Li3SrInTe4 (P-43m)

This crystal was derived from Li3SrGaTe4 (P-43m; itself a randomly generated crystal) by replacing Ga by In.

VASP relaxed the cell in PBE, with PBE PAW potentials (Li_sv, Sr_sv, In_d, Te), a 520 eV cutoff, Gaussian smearing of 0.02 eV. That geometry also served for G0W0@PBE (VASP). A copy was also relaxed with the machine-learned potential SevenNet-0+D3(BJ) and r2SCAN (GPAW).

Computing times, on virtual CPUs of a shared server
Method | k-points | One run
PBE (VASP) | 4×4×4 | not given
r2SCAN (GPAW) | 4×4×4 | 3.5 min on 2 CPUs
PBE0 (VASP) | 2×2×2 | not given
G0W0@PBE (VASP) | 2×2×2 | not given
SevenNet-0+D3(BJ) | n/a | under 1 s on 1 CPU
One run is the wall time to compute the 9-atom cell from scratch, at fixed geometry with those k-points, plus any analysis of its bands, orbitals and charges, which differs between methods.

The G0W0@PBE gap is rough, as its k-mesh is coarse. Spin-orbit coupling is left out of the properties listed below, though the crystal holds Te.

The crystal is cubic (P-43m). Its primitive cell in fractional coordinates:
a, b, c = 6.771, 6.771, 6.771 Å; α, β, γ = 90°, 90°, 90°
Li 0 0 0.5
Li 0 0.5 0
Li 0.5 0 0
In 0.5 0.5 0.5
Sr 0 0 0
Te 0.2587 0.2587 0.7413
Te 0.7413 0.7413 0.7413
Te 0.2587 0.7413 0.2587
Te 0.7413 0.2587 0.2587

In has 4 Te at 2.83 Å.

Property | Method and value
Band gap (eV) | PBE gives 0.96, G0W0@PBE gives 2.06, r2SCAN gives 1.48
Formation energy (eV/atom) | PBE gives −0.763, SevenNet-0+D3(BJ) gives −0.707
Volume per atom (Å³) | PBE gives 34.49, SevenNet-0+D3(BJ) gives 32.75, r2SCAN gives 33.95
Bulk modulus (GPa) | PBE gives 27, SevenNet-0+D3(BJ) gives 26
Harmonic-mean electron mass (m_e) | PBE gives 0.279
Harmonic-mean hole mass (m_e) | PBE gives 1.03
Shear modulus (GPa) | PBE gives 8, SevenNet-0+D3(BJ) gives 8

In PBE the gap is direct; the valence edge is mainly Te p.

At 0 K, PBE finds no imaginary vibration at the zone centre.